Relaxed surfaces of Th3Au4Sn4 (I-42m)

Miller indices refer to the conventional cell with roughly a = 6.8 Å, c = 13.6 Å. A slab's termination, or an adsorbate's site, needn't be the most stable one. Unless it was free, the lattice is the bulk crystal's, which may come from another functional.

A (001) slab (16 Au, 16 Sn and 12 Th atoms), relaxed in r2SCAN with the first 18 atoms held:
44
Lattice="9.6335 0 0 0 9.6335 0 0 0 29.2046" pbc="T T F"
Th 4.817 0 12.958
Sn 2.408 2.408 12.958
Sn 7.225 2.408 12.958
Th 0 4.817 12.958
Sn 2.408 7.225 12.958
Sn 7.225 7.225 12.958
Au 2.378 0 14.602
Au 7.255 0 14.602
Au 2.439 4.817 14.602
Au 7.195 4.817 14.602
Sn 0 0 16.201
Sn 4.817 4.817 16.201
Th 2.408 2.408 16.354
Th 7.225 2.408 16.354
Th 2.408 7.225 16.354
Th 7.225 7.225 16.354
Sn 4.817 0 16.508
Sn 0 4.817 16.508
Au 2.391 0 8.385
Au 7.243 0 8.385
Sn 4.817 0 9.466
Sn 0 4.817 9.53
Sn 0 0 9.593
Th 2.374 2.665 9.703
Th 7.259 2.665 9.703
Sn 4.817 4.817 9.679
Th 2.374 6.968 9.703
Th 7.259 6.968 9.703
Au 4.817 2.521 11.388
Au 4.817 7.112 11.388
Au 0 2.111 11.474
Au 0 7.523 11.474
Au 0 2.264 18.116
Au 0 7.37 18.116
Au 4.817 2.036 18.351
Au 4.817 7.598 18.351
Au 1.804 4.817 18.827
Au 7.83 4.817 18.827
Th 4.817 4.817 19.443
Sn 2.411 2.29 19.832
Sn 7.223 2.29 19.832
Sn 2.411 7.344 19.832
Sn 7.223 7.344 19.832
Th 0 0 19.953

A (100) slab (16 Au, 16 Sn and 12 Th atoms), relaxed in r2SCAN with the first 18 atoms held:
44
Lattice="6.8119 0 0 0 13.5846 0 0 0 29.2864" pbc="T T F"
Sn 0 0 12.94
Sn 3.406 3.243 12.94
Th 0 3.396 12.94
Sn 0 6.792 12.94
Th 3.406 6.792 12.94
Th 0 10.188 12.94
Sn 3.406 10.342 12.94
Au 5.088 1.644 14.622
Au 1.724 11.94 14.622
Au 1.682 5.148 14.665
Au 5.13 8.437 14.665
Th 0 0 16.346
Sn 3.406 0 16.346
Th 3.406 3.396 16.346
Sn 0 3.55 16.346
Sn 3.406 6.792 16.346
Sn 0 10.035 16.346
Th 3.406 10.188 16.346
Au 5.172 1.719 8.536
Sn 0.05 3.655 9.432
Sn 3.223 6.805 9.452
Sn 0.04 10.189 9.5
Th 3.215 3.587 9.554
Th 3.459 10.113 9.617
Th 0.189 13.338 9.611
Sn 3.398 13.47 9.569
Au 5.543 7.949 10.43
Au 1.72 1.656 11.237
Au 5.149 5.107 11.2
Au 1.622 8.384 11.203
Au 5.044 11.987 11.34
Au 1.638 8.39 17.947
Au 5.125 5.137 18.049
Au 1.743 1.685 18.086
Au 5.028 11.993 18.084
Au 2.137 12.428 18.856
Th 6.621 3.206 19.732
Sn 6.804 6.907 19.717
Th 3.595 7.039 19.676
Th 0.053 10.264 19.67
Sn 3.446 10.188 19.786
Sn 6.629 13.572 19.835
Sn 3.456 3.137 19.854
Au 1.766 5.073 20.751

A (001) slab (8 Au, 8 Sn and 6 Th atoms), relaxed in r2SCAN with the first 11 atoms held:
22
Lattice="6.8119 0 0 0 6.8119 0 0 0 27.6063" pbc="T T F"
Th 0 0 11.36
Sn 3.406 0 11.36
Sn 0 3.406 11.36
Au 1.724 1.724 13.004
Au 5.088 5.088 13.004
Sn 3.406 3.406 14.602
Th 3.406 0 14.756
Th 0 3.406 14.756
Sn 0 0 14.909
Au 5.13 1.682 16.508
Au 1.682 5.13 16.508
Sn 0 0 7.936
Sn 3.406 3.406 7.985
Th 3.406 0 8.059
Th 0 3.406 8.059
Au 5.006 1.806 9.792
Au 1.806 5.006 9.792
Sn 3.406 0 18.134
Sn 0 3.406 18.134
Th 3.406 3.406 18.211
Au 1.494 1.494 19.156
Au 5.318 5.318 19.156

A (101) slab (16 Au, 16 Sn and 12 Th atoms), relaxed in r2SCAN with the first 12 atoms held:
44
Lattice="6.8119 0 0 0 15.1969 0 0 0 27.7985" pbc="T T F"
Au 1.682 5.356 12.425
Au 5.088 12.954 12.425
Th 3.406 3.036 13.143
Th 0 10.634 13.143
Sn 0 3.173 13.212
Sn 3.406 10.772 13.212
Au 1.724 0.697 13.899
Au 5.13 8.295 13.899
Sn 3.406 6.072 14.665
Sn 0 13.67 14.665
Au 5.13 3.848 15.432
Au 1.724 11.447 15.432
Sn 6.521 1.343 8.475
Au 1.762 3.031 8.709
Sn 4.074 9.815 8.721
Au 0.52 13.95 8.954
Au 5.696 7.775 9.518
Sn 6.422 11.563 10.005
Sn 3.472 4.535 10.114
Th 6.717 4.661 10.125
Th 3.055 12.396 10.169
Au 5.143 2.2 10.813
Au 1.863 9.832 10.911
Th 3.599 7.486 11.477
Th 0.089 15.098 11.554
Sn 3.45 0 11.75
Sn 0.235 7.595 11.871
Sn 3.481 1.368 16.014
Sn 0.03 8.991 16.095
Th 3.44 9.142 16.177
Th 0.142 1.591 16.299
Au 5.151 14.433 16.806
Au 1.748 6.803 16.916
Th 3.242 4.371 17.643
Sn 3.475 12.253 17.641
Sn 6.722 4.712 17.656
Th 0.188 12.356 17.795
Au 5.231 10.063 18.412
Th 3.186 0.034 18.907
Au 1.304 2.418 18.92
Th 0.162 7.84 19.148
Sn 6.516 0.02 19.296
Sn 3.356 8.081 19.429
Au 4.928 5.842 19.499

A (101) slab (16 Au, 16 Sn and 12 Th atoms), relaxed in r2SCAN with the first 12 atoms held:
44
Lattice="6.8119 0 0 0 15.1969 0 0 0 27.7985" pbc="T T F"
Au 1.682 5.356 12.425
Au 5.088 12.954 12.425
Th 3.406 3.036 13.143
Th 0 10.634 13.143
Sn 0 3.173 13.212
Sn 3.406 10.772 13.212
Au 1.724 0.697 13.899
Au 5.13 8.295 13.899
Sn 3.406 6.072 14.665
Sn 0 13.67 14.665
Au 5.13 3.848 15.432
Au 1.724 11.447 15.432
Sn 0.072 1.59 8.571
Sn 4.129 9.827 8.762
Au 0.356 14.047 8.865
Au 5.659 7.669 9.476
Th 0.094 4.494 10.047
Sn 3.474 4.578 10.037
Sn 6.451 11.652 10.015
Au 2.301 2.076 10.107
Th 3.035 12.396 10.173
Au 5.164 2.222 10.856
Au 1.874 9.82 10.921
Th 3.607 7.467 11.481
Th 0.138 15.135 11.531
Sn 0.23 7.576 11.816
Sn 3.439 15.173 11.782
Sn 3.475 1.382 16.024
Sn 0.033 8.994 16.096
Th 3.445 9.146 16.174
Th 0.139 1.593 16.293
Au 5.14 14.436 16.802
Au 1.752 6.807 16.914
Th 3.227 4.362 17.647
Sn 3.466 12.26 17.634
Sn 6.708 4.72 17.651
Th 0.174 12.361 17.788
Au 5.212 10.064 18.414
Th 3.162 0.037 18.904
Au 1.274 2.418 18.929
Th 0.142 7.826 19.139
Sn 6.495 0.014 19.3
Sn 3.337 8.065 19.421
Au 4.911 5.83 19.51

A (112) slab (12 Au, 12 Sn and 9 Th atoms), relaxed in r2SCAN with the first 11 atoms held:
33
Lattice="8.3269 0 0 0 9.6335 0 0 0 25.5315" pbc="T T F"
Sn 5.399 4.817 11.739
Sn 1.361 2.408 11.828
Sn 1.361 7.225 11.828
Sn 5.65 0 11.917
Au 2.685 0 12.804
Au 6.954 2.378 12.841
Au 2.72 4.817 12.754
Au 6.954 7.255 12.841
Th 4.131 2.408 13.792
Th 8.295 4.817 13.792
Th 4.131 7.225 13.792
Sn 0.202 0 7.978
Au 5.526 0 8.208
Sn 3.992 2.818 8.399
Sn 3.992 6.815 8.399
Sn 0.258 4.817 8.597
Au 1.375 2.365 8.898
Au 1.375 7.268 8.898
Au 5.744 4.817 8.969
Th 3.012 0 9.814
Th 6.853 2.167 9.822
Th 6.853 7.467 9.822
Sn 2.5 0 15.543
Sn 6.984 2.29 15.639
Sn 2.796 4.817 15.63
Sn 6.984 7.343 15.639
Au 8.249 0 16.888
Au 7.957 4.817 16.933
Au 4.373 2.755 16.991
Au 4.373 6.878 16.991
Th 5.34 0 17.283
Th 1.427 2.496 17.343
Th 1.427 7.137 17.343
